Relaxed structures from a DFT study of these cases:
- MoF6 adsorbed on a full inhibitor layer of 3-hexyne (bound by hexyne → C6H9* + ½ H2; 2.8 per nm²) on bare TiN(100)
- the reaction MoF6 → MoF5* + F* at a full inhibitor layer of 3-hexyne (bound by hexyne → C6H9* + ½ H2; 2.8 per nm²) on bare TiN(100)
- MoF6 adsorbed on a full inhibitor layer of 3-hexyne (bound by hexyne → C6H9* + ½ H2; 2.8 per nm²), less one molecule per cell, on bare TiN(100)
- the reaction MoF6 → MoF5* + F* at a full inhibitor layer of 3-hexyne (bound by hexyne → C6H9* + ½ H2; 2.8 per nm²), less one molecule per cell, on bare TiN(100)

They can include metastable forms and reference structures, such as a clean host or a free molecule. Learned potentials proposed many of the starting structures, and made any amorphous part.

A slab (C30F6H45MoN80Ti80), relaxed in r2SCAN+rVV10 with the first 80 atoms held:
242
Lattice="13.3585 0 0 0 13.3585 0 0 0 25" pbc="T T F"
N 0 0 6
N 6.679 0 6
Ti 4.676 0.668 6
Ti 11.355 0.668 6
N 2.672 1.336 6
N 9.351 1.336 6
Ti 0.668 2.004 6
Ti 7.347 2.004 6
N 5.343 2.672 6
N 12.023 2.672 6
Ti 3.34 3.34 6
Ti 10.019 3.34 6
N 1.336 4.008 6
N 8.015 4.008 6
Ti 6.011 4.676 6
Ti 12.691 4.676 6
N 4.008 5.343 6
N 10.687 5.343 6
Ti 2.004 6.011 6
Ti 8.683 6.011 6
N 0 6.679 6
N 6.679 6.679 6
Ti 4.676 7.347 6
Ti 11.355 7.347 6
N 2.672 8.015 6
N 9.351 8.015 6
Ti 0.668 8.683 6
Ti 7.347 8.683 6
N 5.343 9.351 6
N 12.023 9.351 6
Ti 3.34 10.019 6
Ti 10.019 10.019 6
N 1.336 10.687 6
N 8.015 10.687 6
Ti 6.011 11.355 6
Ti 12.691 11.355 6
N 4.008 12.023 6
N 10.687 12.023 6
Ti 2.004 12.691 6
Ti 8.683 12.691 6
Ti 0 0 8.112
Ti 6.679 0 8.112
N 4.676 0.668 8.112
N 11.355 0.668 8.112
Ti 2.672 1.336 8.112
Ti 9.351 1.336 8.112
N 0.668 2.004 8.112
N 7.347 2.004 8.112
Ti 5.343 2.672 8.112
Ti 12.023 2.672 8.112
N 3.34 3.34 8.112
N 10.019 3.34 8.112
Ti 1.336 4.008 8.112
Ti 8.015 4.008 8.112
N 6.011 4.676 8.112
N 12.691 4.676 8.112
Ti 4.008 5.343 8.112
Ti 10.687 5.343 8.112
N 2.004 6.011 8.112
N 8.683 6.011 8.112
Ti 0 6.679 8.112
Ti 6.679 6.679 8.112
N 4.676 7.347 8.112
N 11.355 7.347 8.112
Ti 2.672 8.015 8.112
Ti 9.351 8.015 8.112
N 0.668 8.683 8.112
N 7.347 8.683 8.112
Ti 5.343 9.351 8.112
Ti 12.023 9.351 8.112
N 3.34 10.019 8.112
N 10.019 10.019 8.112
Ti 1.336 10.687 8.112
Ti 8.015 10.687 8.112
N 6.011 11.355 8.112
N 12.691 11.355 8.112
Ti 4.008 12.023 8.112
Ti 10.687 12.023 8.112
N 2.004 12.691 8.112
N 8.683 12.691 8.112
Ti 4.704 0.657 10.219
N 2.669 1.332 10.24
Ti 0.636 1.989 10.235
Ti 7.362 1.982 10.218
N 5.347 2.676 10.234
Ti 10.051 3.338 10.244
Ti 3.341 3.357 10.219
N 1.331 4.01 10.243
N 8.017 4.009 10.238
Ti 5.987 4.707 10.22
Ti 12.665 4.67 10.216
N 4.002 5.349 10.248
Ti 2.034 6.025 10.243
Ti 8.692 6.019 10.245
N 0.005 6.683 10.24
Ti 11.349 7.34 10.238
N 9.344 8.019 10.248
Ti 0.671 8.712 10.22
Ti 7.317 8.675 10.241
Ti 3.36 9.994 10.228
Ti 10.008 10.027 10.236
N 1.348 10.688 10.244
N 8.018 10.68 10.248
Ti 6.035 11.354 10.238
Ti 12.695 11.353 10.217
N 4.009 12.019 10.24
Ti 1.979 12.671 10.224
Ti 8.665 12.698 10.24
N 6.68 13.356 10.246
Ti 11.349 0.675 10.261
N 9.357 1.337 10.263
N 12.027 2.665 10.267
N 10.683 5.345 10.255
N 6.68 6.679 10.258
Ti 4.678 7.351 10.254
N 2.668 8.016 10.255
N 12.016 9.35 10.255
N 5.344 9.353 10.254
N 10.68 12.028 10.255
N 13.348 13.354 10.272
Ti 2.662 1.333 12.219
Ti 5.341 2.666 12.22
Ti 1.338 4.014 12.233
Ti 8.015 4.027 12.217
Ti 13.348 6.69 12.238
Ti 4.021 12.035 12.23
N 0.69 1.988 12.347
N 7.336 2.043 12.283
N 10 3.336 12.332
N 6.021 4.649 12.299
N 12.711 4.703 12.27
Ti 9.357 8.004 12.261
N 0.641 8.686 12.275
N 7.343 8.657 12.3
N 3.38 10.022 12.28
N 10.012 10.01 12.3
Ti 7.995 10.678 12.344
N 12.702 11.336 12.252
N 6.007 11.385 12.314
Ti 10.656 12.026 12.329
N 2.016 12.699 12.333
N 8.679 12.68 12.343
Ti 6.678 0.001 12.446
N 4.664 0.675 12.36
N 11.351 0.681 12.372
Ti 9.327 1.341 12.368
Ti 12.062 2.681 12.408
N 3.33 3.32 12.357
Ti 3.994 5.32 12.403
Ti 10.7 5.32 12.408
N 1.992 6.003 12.361
N 8.683 6.004 12.377
Ti 6.636 6.663 12.381
N 11.357 7.349 12.377
N 4.66 7.373 12.362
Ti 2.647 8.01 12.356
Ti 12.033 9.365 12.354
Ti 1.379 10.694 12.382
Ti 13.344 13.319 12.372
Ti 5.332 9.367 12.485
F 10.813 11.942 14.326
F 12.106 9.647 14.354
F 13.191 12.745 14.402
C 6.723 0.289 14.63
C 4.108 5.215 14.64
H 0.753 6.356 14.584
H 8.608 8.152 14.555
C 1.897 10.706 14.577
C 12.64 3.037 14.704
C 10.826 4.936 14.706
C 2.047 8.099 14.734
H 10.067 9.201 14.72
C 5.633 9.638 14.691
C 7.832 0.903 14.82
H 9.001 2.615 14.761
C 11.726 3.887 14.778
H 9.797 4.584 14.762
C 5.198 5.839 14.807
C 6.444 6.38 14.805
H 3.032 7.637 14.834
C 1.984 9.449 14.762
C 6.845 10.067 14.756
C 8.172 10.255 14.773
C 9.016 1.532 14.901
H 7.555 4.524 14.924
H 2.044 12.81 14.939
H 6.515 7.449 15.01
C 9.041 9.043 15.039
H 8.589 11.237 14.989
H 3.526 11.884 15.029
H 1.196 2.234 15.081
H 13.3 7.882 15.062
H 4.679 0.51 15.165
H 11.085 0.952 15.212
H 2.092 4.819 15.223
H 8.526 5.993 15.169
H 10.888 7.087 15.154
C 0.85 7.29 15.161
C 2.462 11.879 15.323
C 7.564 5.53 15.366
H 13.246 1.172 15.508
C 0.193 2.217 15.531
H 3.222 3.53 15.529
C 5.608 0.151 15.627
C 3.111 4.621 15.578
C 11.097 6.126 15.627
Mo 12.264 11.341 15.589
C 10.144 1.003 15.754
H 5.448 12.44 15.807
H 12.137 6.137 15.945
H 4.602 8.249 15.924
C 4.885 9.306 15.963
H 3.94 9.846 15.977
H 9.91 0.013 16.138
H 9.079 8.805 16.106
H 0.914 6.971 16.208
H 7.471 5.389 16.448
H 10.488 6.059 16.534
F 10.736 10.798 16.54
H 10.3 1.668 16.609
F 13.263 10.21 16.647
H 5.99 1.949 16.774
F 12.422 12.792 16.792
C 5.854 0.878 16.944
C 2.388 11.876 16.85
C 0.246 2.696 16.978
H 0.489 3.759 17.032
C 3.275 5.1 17.017
H 3.164 6.185 17.075
C 5.66 9.572 17.247
H 1.393 12.146 17.201
H 3.094 12.608 17.25
H 6.579 8.98 17.283
H 5.947 10.623 17.326
H 2.634 10.899 17.268
H 6.758 0.502 17.428
H 4.27 4.848 17.388
H 0.996 2.135 17.54
H 12.638 2.543 17.459
H 5.018 0.745 17.634
H 2.538 4.643 17.679
H 5.058 9.317 18.121

A slab (C30F6H45MoN80Ti80), relaxed in r2SCAN+rVV10 with the first 80 atoms held:
242
Lattice="13.3585 0 0 0 13.3585 0 0 0 25" pbc="T T F"
N 0 0 6
N 6.679 0 6
Ti 4.676 0.668 6
Ti 11.355 0.668 6
N 2.672 1.336 6
N 9.351 1.336 6
Ti 0.668 2.004 6
Ti 7.347 2.004 6
N 5.343 2.672 6
N 12.023 2.672 6
Ti 3.34 3.34 6
Ti 10.019 3.34 6
N 1.336 4.008 6
N 8.015 4.008 6
Ti 6.011 4.676 6
Ti 12.691 4.676 6
N 4.008 5.343 6
N 10.687 5.343 6
Ti 2.004 6.011 6
Ti 8.683 6.011 6
N 0 6.679 6
N 6.679 6.679 6
Ti 4.676 7.347 6
Ti 11.355 7.347 6
N 2.672 8.015 6
N 9.351 8.015 6
Ti 0.668 8.683 6
Ti 7.347 8.683 6
N 5.343 9.351 6
N 12.023 9.351 6
Ti 3.34 10.019 6
Ti 10.019 10.019 6
N 1.336 10.687 6
N 8.015 10.687 6
Ti 6.011 11.355 6
Ti 12.691 11.355 6
N 4.008 12.023 6
N 10.687 12.023 6
Ti 2.004 12.691 6
Ti 8.683 12.691 6
Ti 0 0 8.112
Ti 6.679 0 8.112
N 4.676 0.668 8.112
N 11.355 0.668 8.112
Ti 2.672 1.336 8.112
Ti 9.351 1.336 8.112
N 0.668 2.004 8.112
N 7.347 2.004 8.112
Ti 5.343 2.672 8.112
Ti 12.023 2.672 8.112
N 3.34 3.34 8.112
N 10.019 3.34 8.112
Ti 1.336 4.008 8.112
Ti 8.015 4.008 8.112
N 6.011 4.676 8.112
N 12.691 4.676 8.112
Ti 4.008 5.343 8.112
Ti 10.687 5.343 8.112
N 2.004 6.011 8.112
N 8.683 6.011 8.112
Ti 0 6.679 8.112
Ti 6.679 6.679 8.112
N 4.676 7.347 8.112
N 11.355 7.347 8.112
Ti 2.672 8.015 8.112
Ti 9.351 8.015 8.112
N 0.668 8.683 8.112
N 7.347 8.683 8.112
Ti 5.343 9.351 8.112
Ti 12.023 9.351 8.112
N 3.34 10.019 8.112
N 10.019 10.019 8.112
Ti 1.336 10.687 8.112
Ti 8.015 10.687 8.112
N 6.011 11.355 8.112
N 12.691 11.355 8.112
Ti 4.008 12.023 8.112
Ti 10.687 12.023 8.112
N 2.004 12.691 8.112
N 8.683 12.691 8.112
Ti 4.706 0.657 10.219
N 2.67 1.332 10.239
Ti 0.637 1.99 10.234
Ti 7.361 1.981 10.222
N 5.347 2.675 10.235
Ti 10.05 3.338 10.244
Ti 3.341 3.356 10.22
N 1.331 4.01 10.244
N 8.016 4.008 10.239
Ti 5.986 4.705 10.221
Ti 12.665 4.67 10.215
N 4.002 5.35 10.248
Ti 2.033 6.024 10.244
Ti 8.691 6.018 10.245
N 0.005 6.683 10.238
Ti 11.35 7.339 10.236
N 9.344 8.019 10.248
Ti 0.67 8.712 10.218
Ti 7.316 8.675 10.24
Ti 3.359 9.995 10.23
Ti 10.008 10.027 10.235
N 1.348 10.688 10.242
N 8.018 10.68 10.249
Ti 6.035 11.354 10.238
Ti 12.697 11.353 10.216
N 4.01 12.019 10.24
Ti 1.979 12.671 10.223
Ti 8.665 12.698 10.24
N 6.681 13.356 10.247
Ti 11.349 0.675 10.259
N 9.357 1.337 10.263
N 12.027 2.665 10.267
N 10.682 5.345 10.254
N 6.68 6.678 10.258
Ti 4.679 7.351 10.255
N 2.669 8.016 10.256
N 12.016 9.349 10.253
N 5.343 9.353 10.254
N 10.681 12.028 10.255
N 13.349 13.354 10.271
Ti 2.661 1.332 12.219
Ti 5.34 2.666 12.224
Ti 1.338 4.013 12.235
Ti 8.015 4.026 12.219
Ti 13.349 6.688 12.237
N 12.703 11.335 12.249
Ti 4.021 12.032 12.229
N 0.689 1.988 12.346
N 7.336 2.041 12.29
N 10.001 3.336 12.334
N 6.02 4.649 12.3
N 12.71 4.703 12.267
Ti 2.645 8.016 12.346
Ti 9.356 8.005 12.26
N 0.641 8.685 12.273
N 7.344 8.657 12.3
N 3.375 10.025 12.292
N 10.011 10.008 12.297
Ti 7.998 10.678 12.344
N 6.008 11.386 12.313
Ti 10.659 12.023 12.33
N 2.017 12.7 12.338
N 8.683 12.68 12.341
N 4.667 0.671 12.353
N 11.351 0.681 12.367
Ti 9.33 1.341 12.366
Ti 12.062 2.684 12.405
N 3.33 3.32 12.358
Ti 3.991 5.321 12.405
Ti 10.698 5.321 12.408
N 1.991 6.005 12.363
N 8.682 6.003 12.376
Ti 6.635 6.662 12.38
N 11.356 7.349 12.374
N 4.66 7.375 12.361
Ti 12.033 9.359 12.351
Ti 1.373 10.7 12.388
Ti 13.343 13.324 12.37
Ti 6.68 0.003 12.456
Ti 5.335 9.366 12.483
F 12.108 9.627 14.348
F 10.839 11.919 14.315
F 13.173 12.774 14.383
C 6.784 0.252 14.644
C 4.097 5.237 14.64
H 0.667 6.401 14.556
H 8.623 8.15 14.566
C 1.815 10.709 14.59
C 12.662 3.051 14.708
C 10.837 4.94 14.705
H 10.078 9.204 14.726
C 5.645 9.637 14.681
C 7.887 0.883 14.824
H 4.247 1.407 14.781
H 9.03 2.61 14.797
C 11.744 3.895 14.778
H 9.81 4.578 14.756
C 5.196 5.848 14.807
C 6.447 6.377 14.804
H 2.998 7.641 14.823
C 2.011 8.105 14.769
C 1.936 9.449 14.778
C 6.856 10.066 14.756
C 8.182 10.254 14.778
C 9.062 1.524 14.909
H 7.539 4.51 14.917
H 6.528 7.446 15.009
C 9.053 9.044 15.046
H 8.6 11.236 14.989
H 3.432 11.91 15.037
H 1.217 2.232 15.072
H 8.526 5.97 15.15
H 10.967 7.094 15.132
H 1.933 12.799 15.068
H 11.136 0.929 15.166
H 2.075 4.91 15.231
C 0.821 7.287 15.198
H 13.281 7.898 15.194
C 7.562 5.517 15.356
C 2.385 11.858 15.381
H 13.26 1.186 15.517
C 0.217 2.228 15.529
H 3.156 3.578 15.519
H 5.159 12.527 15.509
C 3.086 4.671 15.579
C 11.093 6.132 15.63
Mo 12.312 11.321 15.572
C 5.713 0.091 15.696
C 10.211 0.988 15.733
C 4.759 1.284 15.741
H 5.306 2.208 15.949
H 4.597 8.25 15.898
C 4.874 9.309 15.936
H 3.925 9.843 15.924
H 12.104 6.099 16.03
H 9.98 0 16.124
H 9.093 8.81 16.115
H 0.941 6.878 16.207
H 7.478 5.38 16.44
H 3.996 1.157 16.513
H 10.413 6.106 16.486
F 10.769 10.841 16.53
H 10.391 1.655 16.58
F 13.239 10.15 16.658
H 6.182 13.331 16.679
F 12.519 12.761 16.784
C 2.38 11.757 16.908
C 0.288 2.715 16.974
H 0.542 3.775 17.02
C 3.279 5.131 17.021
H 3.199 6.218 17.093
C 5.619 9.59 17.234
H 2.597 10.744 17.247
H 6.539 9.002 17.295
H 5.899 10.643 17.305
H 1.414 12.043 17.32
H 3.136 12.426 17.326
H 4.273 4.849 17.376
H 1.036 2.148 17.532
H 12.682 2.575 17.464
H 2.539 4.685 17.687
H 4.999 9.341 18.098

A slab (C30F6H45MoN80Ti80), relaxed in r2SCAN+rVV10 with the first 80 atoms held:
242
Lattice="13.3585 0 0 0 13.3585 0 0 0 25" pbc="T T F"
N 0 0 6
N 6.679 0 6
Ti 4.676 0.668 6
Ti 11.355 0.668 6
N 2.672 1.336 6
N 9.351 1.336 6
Ti 0.668 2.004 6
Ti 7.347 2.004 6
N 5.343 2.672 6
N 12.023 2.672 6
Ti 3.34 3.34 6
Ti 10.019 3.34 6
N 1.336 4.008 6
N 8.015 4.008 6
Ti 6.011 4.676 6
Ti 12.691 4.676 6
N 4.008 5.343 6
N 10.687 5.343 6
Ti 2.004 6.011 6
Ti 8.683 6.011 6
N 0 6.679 6
N 6.679 6.679 6
Ti 4.676 7.347 6
Ti 11.355 7.347 6
N 2.672 8.015 6
N 9.351 8.015 6
Ti 0.668 8.683 6
Ti 7.347 8.683 6
N 5.343 9.351 6
N 12.023 9.351 6
Ti 3.34 10.019 6
Ti 10.019 10.019 6
N 1.336 10.687 6
N 8.015 10.687 6
Ti 6.011 11.355 6
Ti 12.691 11.355 6
N 4.008 12.023 6
N 10.687 12.023 6
Ti 2.004 12.691 6
Ti 8.683 12.691 6
Ti 0 0 8.112
Ti 6.679 0 8.112
N 4.676 0.668 8.112
N 11.355 0.668 8.112
Ti 2.672 1.336 8.112
Ti 9.351 1.336 8.112
N 0.668 2.004 8.112
N 7.347 2.004 8.112
Ti 5.343 2.672 8.112
Ti 12.023 2.672 8.112
N 3.34 3.34 8.112
N 10.019 3.34 8.112
Ti 1.336 4.008 8.112
Ti 8.015 4.008 8.112
N 6.011 4.676 8.112
N 12.691 4.676 8.112
Ti 4.008 5.343 8.112
Ti 10.687 5.343 8.112
N 2.004 6.011 8.112
N 8.683 6.011 8.112
Ti 0 6.679 8.112
Ti 6.679 6.679 8.112
N 4.676 7.347 8.112
N 11.355 7.347 8.112
Ti 2.672 8.015 8.112
Ti 9.351 8.015 8.112
N 0.668 8.683 8.112
N 7.347 8.683 8.112
Ti 5.343 9.351 8.112
Ti 12.023 9.351 8.112
N 3.34 10.019 8.112
N 10.019 10.019 8.112
Ti 1.336 10.687 8.112
Ti 8.015 10.687 8.112
N 6.011 11.355 8.112
N 12.691 11.355 8.112
Ti 4.008 12.023 8.112
Ti 10.687 12.023 8.112
N 2.004 12.691 8.112
N 8.683 12.691 8.112
Ti 4.704 0.657 10.221
N 2.669 1.333 10.24
Ti 0.636 1.989 10.236
Ti 7.361 1.982 10.22
N 5.347 2.676 10.235
Ti 10.051 3.337 10.245
Ti 3.341 3.356 10.219
N 1.331 4.01 10.242
N 8.017 4.008 10.238
Ti 5.989 4.706 10.219
Ti 12.665 4.669 10.216
N 4.002 5.35 10.246
Ti 2.032 6.027 10.242
Ti 8.691 6.019 10.245
N 0.005 6.682 10.241
Ti 11.35 7.34 10.238
N 9.344 8.019 10.248
Ti 0.672 8.712 10.218
Ti 7.317 8.674 10.24
Ti 3.361 9.995 10.228
Ti 10.008 10.027 10.235
N 1.348 10.689 10.243
N 8.018 10.679 10.248
Ti 6.035 11.354 10.239
Ti 12.695 11.354 10.216
N 4.009 12.02 10.24
Ti 1.979 12.672 10.224
Ti 8.665 12.698 10.24
N 6.68 13.356 10.246
Ti 11.349 0.676 10.261
N 9.356 1.337 10.264
N 12.026 2.665 10.268
N 10.682 5.345 10.255
N 6.68 6.678 10.257
Ti 4.679 7.352 10.252
N 2.669 8.016 10.253
N 12.016 9.35 10.253
N 5.344 9.354 10.253
N 10.68 12.028 10.255
N 13.348 13.354 10.273
Ti 2.662 1.333 12.22
Ti 5.34 2.667 12.222
Ti 1.338 4.014 12.232
Ti 8.014 4.027 12.219
Ti 13.35 6.69 12.24
Ti 4.022 12.034 12.23
N 0.69 1.989 12.349
N 7.334 2.042 12.288
N 9.999 3.336 12.334
N 6.021 4.65 12.298
N 12.711 4.703 12.272
Ti 9.357 8.003 12.26
N 0.642 8.686 12.269
N 7.343 8.655 12.298
N 3.379 10.023 12.284
N 10.012 10.008 12.298
Ti 7.997 10.676 12.343
N 12.702 11.335 12.253
N 6.007 11.383 12.314
Ti 10.657 12.025 12.329
N 2.016 12.7 12.333
N 8.682 12.679 12.34
Ti 6.679 0 12.446
N 4.664 0.676 12.367
N 11.35 0.68 12.372
Ti 9.325 1.343 12.371
Ti 12.061 2.681 12.412
N 3.33 3.323 12.351
Ti 3.997 5.326 12.388
Ti 10.7 5.319 12.405
N 1.991 6.003 12.36
N 8.682 6.004 12.377
Ti 6.636 6.663 12.386
N 11.357 7.35 12.375
N 4.66 7.373 12.359
Ti 2.648 8.012 12.358
Ti 12.032 9.364 12.351
Ti 1.377 10.695 12.38
Ti 13.343 13.32 12.374
Ti 5.333 9.366 12.484
F 10.813 11.922 14.323
F 12.116 9.63 14.351
F 13.176 12.744 14.404
C 6.759 0.22 14.635
C 4.077 5.208 14.641
H 8.614 8.131 14.555
C 1.886 10.733 14.587
C 12.62 3.036 14.704
C 10.825 4.952 14.711
H 13.329 7.671 14.745
C 2.069 8.125 14.709
H 10.075 9.18 14.709
C 5.64 9.627 14.69
C 7.841 0.88 14.817
H 8.972 2.621 14.801
C 11.715 3.898 14.779
H 9.792 4.609 14.761
C 5.161 5.834 14.805
H 1.035 6.23 14.812
C 6.415 6.372 14.785
H 3.069 7.705 14.841
C 1.97 9.477 14.759
C 6.856 10.046 14.752
C 8.181 10.234 14.772
C 9.013 1.534 14.896
H 7.517 4.505 14.887
H 2.002 12.841 14.942
H 2.165 4.292 14.968
H 6.491 7.432 15.031
C 9.051 9.022 15.034
H 8.6 11.216 14.985
H 3.497 11.938 15.022
H 1.124 2.115 15.107
H 3.957 2.536 15.074
H 10.922 7.106 15.136
C 0.908 7.266 15.139
H 11.084 0.93 15.155
H 8.489 5.966 15.174
H 4.765 0.431 15.338
C 7.523 5.504 15.348
C 2.436 11.916 15.324
C 3.105 4.479 15.505
H 13.107 1.173 15.587
C 0.126 2.193 15.561
C 11.107 6.147 15.62
Mo 12.268 11.324 15.585
C 10.159 0.996 15.722
H 5.489 12.233 15.653
C 5.697 13.308 15.661
C 3.703 3.145 15.948
H 12.143 6.141 15.95
H 4.587 8.268 15.94
C 4.889 9.319 15.966
H 3.953 9.877 15.976
H 9.925 0.009 16.115
H 9.096 8.786 16.101
H 0.779 7.248 16.228
H 2.841 5.082 16.38
H 7.416 5.341 16.426
H 4.621 3.307 16.516
H 10.486 6.1 16.52
F 10.737 10.786 16.534
H 10.344 1.661 16.57
H 3.004 2.58 16.568
F 13.261 10.191 16.648
F 12.417 12.771 16.797
C 2.373 11.915 16.851
C 0.219 2.725 16.988
H 0.622 3.74 17.012
C 6.068 0.397 17.07
H 6.271 1.47 17.095
C 5.671 9.582 17.247
H 1.372 12.152 17.208
H 3.056 12.674 17.242
H 6.578 8.973 17.286
H 5.978 10.628 17.319
H 2.657 10.949 17.27
H 12.588 2.743 17.446
H 6.97 13.241 17.407
H 0.856 2.078 17.596
H 5.267 0.183 17.781
H 5.065 9.344 18.124

A slab (C30F6H45MoN80Ti80, net moment 2.1 μB), relaxed in r2SCAN+rVV10 with the first 80 atoms held:
242
Lattice="13.3585 0 0 0 13.3585 0 0 0 25" pbc="T T F"
N 0 0 6
N 6.679 0 6
Ti 4.676 0.668 6
Ti 11.355 0.668 6
N 2.672 1.336 6
N 9.351 1.336 6
Ti 0.668 2.004 6
Ti 7.347 2.004 6
N 5.343 2.672 6
N 12.023 2.672 6
Ti 3.34 3.34 6
Ti 10.019 3.34 6
N 1.336 4.008 6
N 8.015 4.008 6
Ti 6.011 4.676 6
Ti 12.691 4.676 6
N 4.008 5.343 6
N 10.687 5.343 6
Ti 2.004 6.011 6
Ti 8.683 6.011 6
N 0 6.679 6
N 6.679 6.679 6
Ti 4.676 7.347 6
Ti 11.355 7.347 6
N 2.672 8.015 6
N 9.351 8.015 6
Ti 0.668 8.683 6
Ti 7.347 8.683 6
N 5.343 9.351 6
N 12.023 9.351 6
Ti 3.34 10.019 6
Ti 10.019 10.019 6
N 1.336 10.687 6
N 8.015 10.687 6
Ti 6.011 11.355 6
Ti 12.691 11.355 6
N 4.008 12.023 6
N 10.687 12.023 6
Ti 2.004 12.691 6
Ti 8.683 12.691 6
Ti 0 0 8.112
Ti 6.679 0 8.112
N 4.676 0.668 8.112
N 11.355 0.668 8.112
Ti 2.672 1.336 8.112
Ti 9.351 1.336 8.112
N 0.668 2.004 8.112
N 7.347 2.004 8.112
Ti 5.343 2.672 8.112
Ti 12.023 2.672 8.112
N 3.34 3.34 8.112
N 10.019 3.34 8.112
Ti 1.336 4.008 8.112
Ti 8.015 4.008 8.112
N 6.011 4.676 8.112
N 12.691 4.676 8.112
Ti 4.008 5.343 8.112
Ti 10.687 5.343 8.112
N 2.004 6.011 8.112
N 8.683 6.011 8.112
Ti 0 6.679 8.112
Ti 6.679 6.679 8.112
N 4.676 7.347 8.112
N 11.355 7.347 8.112
Ti 2.672 8.015 8.112
Ti 9.351 8.015 8.112
N 0.668 8.683 8.112
N 7.347 8.683 8.112
Ti 5.343 9.351 8.112
Ti 12.023 9.351 8.112
N 3.34 10.019 8.112
N 10.019 10.019 8.112
Ti 1.336 10.687 8.112
Ti 8.015 10.687 8.112
N 6.011 11.355 8.112
N 12.691 11.355 8.112
Ti 4.008 12.023 8.112
Ti 10.687 12.023 8.112
N 2.004 12.691 8.112
N 8.683 12.691 8.112
Ti 4.706 0.657 10.219
N 2.669 1.332 10.239
Ti 0.637 1.99 10.234
Ti 7.36 1.981 10.222
N 5.347 2.675 10.235
Ti 10.05 3.338 10.244
Ti 3.341 3.356 10.221
N 1.331 4.01 10.245
N 8.016 4.008 10.239
Ti 5.986 4.705 10.221
Ti 12.665 4.67 10.215
N 4.001 5.349 10.248
Ti 2.033 6.025 10.245
Ti 8.691 6.019 10.246
N 0.005 6.683 10.239
Ti 11.35 7.34 10.237
N 9.344 8.019 10.248
Ti 0.671 8.713 10.219
Ti 7.316 8.675 10.24
Ti 3.359 9.994 10.229
Ti 10.009 10.027 10.233
N 1.348 10.688 10.244
N 8.018 10.679 10.248
Ti 6.035 11.355 10.239
Ti 12.695 11.352 10.216
N 4.009 12.019 10.24
Ti 1.978 12.67 10.223
Ti 8.664 12.698 10.238
N 6.681 13.356 10.247
Ti 11.349 0.675 10.257
N 9.357 1.338 10.262
N 12.027 2.666 10.268
N 10.682 5.346 10.255
N 6.68 6.678 10.257
Ti 4.678 7.351 10.254
N 2.668 8.016 10.256
N 12.016 9.35 10.255
N 5.344 9.353 10.253
N 10.68 12.028 10.257
N 13.349 13.354 10.272
Ti 2.66 1.332 12.219
Ti 5.34 2.665 12.225
Ti 1.338 4.013 12.236
Ti 8.015 4.026 12.219
Ti 13.348 6.689 12.239
Ti 4.022 12.032 12.229
N 0.689 1.986 12.345
N 7.336 2.042 12.29
N 10.001 3.336 12.334
N 6.02 4.649 12.299
N 12.71 4.704 12.266
Ti 9.357 8.004 12.262
N 0.64 8.686 12.272
N 7.342 8.656 12.296
N 3.379 10.023 12.283
N 10.013 10.01 12.294
Ti 7.995 10.679 12.343
N 12.701 11.336 12.253
N 6.008 11.385 12.314
Ti 10.656 12.023 12.345
N 2.017 12.699 12.334
N 8.681 12.68 12.336
N 4.667 0.67 12.353
N 11.35 0.682 12.362
Ti 9.33 1.342 12.364
Ti 12.063 2.685 12.408
N 3.33 3.319 12.358
Ti 3.992 5.32 12.406
Ti 10.698 5.32 12.41
N 1.991 6.004 12.363
N 8.683 6.003 12.377
Ti 6.635 6.661 12.38
N 11.356 7.35 12.372
N 4.66 7.374 12.361
Ti 2.647 8.013 12.353
Ti 12.033 9.364 12.363
Ti 1.376 10.698 12.395
Ti 13.343 13.322 12.379
Ti 6.678 0.004 12.462
Ti 5.334 9.365 12.488
F 12.095 9.623 14.339
F 10.772 11.961 14.311
F 13.184 12.801 14.373
H 0.663 6.408 14.545
H 8.604 8.127 14.537
C 6.794 0.252 14.645
C 4.097 5.236 14.64
C 1.877 10.708 14.58
C 12.671 3.055 14.706
C 10.844 4.942 14.702
H 10.072 9.17 14.704
C 5.642 9.632 14.683
C 7.898 0.882 14.821
H 4.251 1.4 14.781
H 9.031 2.615 14.792
C 11.75 3.897 14.775
H 9.817 4.581 14.754
C 5.197 5.843 14.805
C 6.45 6.371 14.8
H 3.007 7.632 14.843
C 2.025 8.102 14.752
C 1.967 9.45 14.769
C 6.856 10.055 14.751
C 8.184 10.234 14.767
C 9.068 1.53 14.912
H 7.542 4.503 14.91
H 6.53 7.438 15.008
C 9.045 9.013 15.021
H 8.613 11.21 14.984
H 3.474 11.935 15.012
H 1.96 12.803 15.03
H 1.226 2.237 15.073
H 10.969 7.096 15.132
H 11.143 0.94 15.181
H 2.073 4.917 15.228
H 8.528 5.963 15.155
C 0.822 7.302 15.176
H 13.289 7.925 15.16
C 7.563 5.508 15.354
C 2.425 11.873 15.356
H 13.267 1.192 15.525
C 0.226 2.234 15.53
H 3.15 3.583 15.525
H 5.179 12.539 15.546
C 3.082 4.677 15.579
C 11.102 6.134 15.627
Mo 12.283 11.35 15.585
C 5.731 0.108 15.709
C 10.216 1.006 15.744
C 4.773 1.299 15.738
H 5.32 2.228 15.922
H 4.607 8.242 15.909
C 4.883 9.301 15.946
H 3.936 9.835 15.945
H 12.115 6.104 16.02
H 9.988 0.023 16.148
H 9.087 8.771 16.087
H 0.927 6.904 16.191
H 7.473 5.366 16.436
H 4.018 1.186 16.52
H 10.428 6.103 16.488
F 10.75 10.753 16.492
H 10.393 1.685 16.582
H 6.208 0.011 16.69
F 13.284 10.243 16.707
F 12.526 12.809 16.795
C 2.417 11.793 16.884
C 0.294 2.726 16.973
H 0.542 3.788 17.018
C 3.274 5.142 17.02
H 3.193 6.23 17.087
C 5.643 9.581 17.237
H 2.632 10.785 17.239
H 6.563 8.994 17.289
H 5.922 10.634 17.306
H 1.448 12.083 17.287
H 3.172 12.468 17.293
H 4.267 4.862 17.377
H 1.044 2.163 17.533
H 12.689 2.58 17.463
H 2.533 4.7 17.686
H 5.031 9.332 18.106
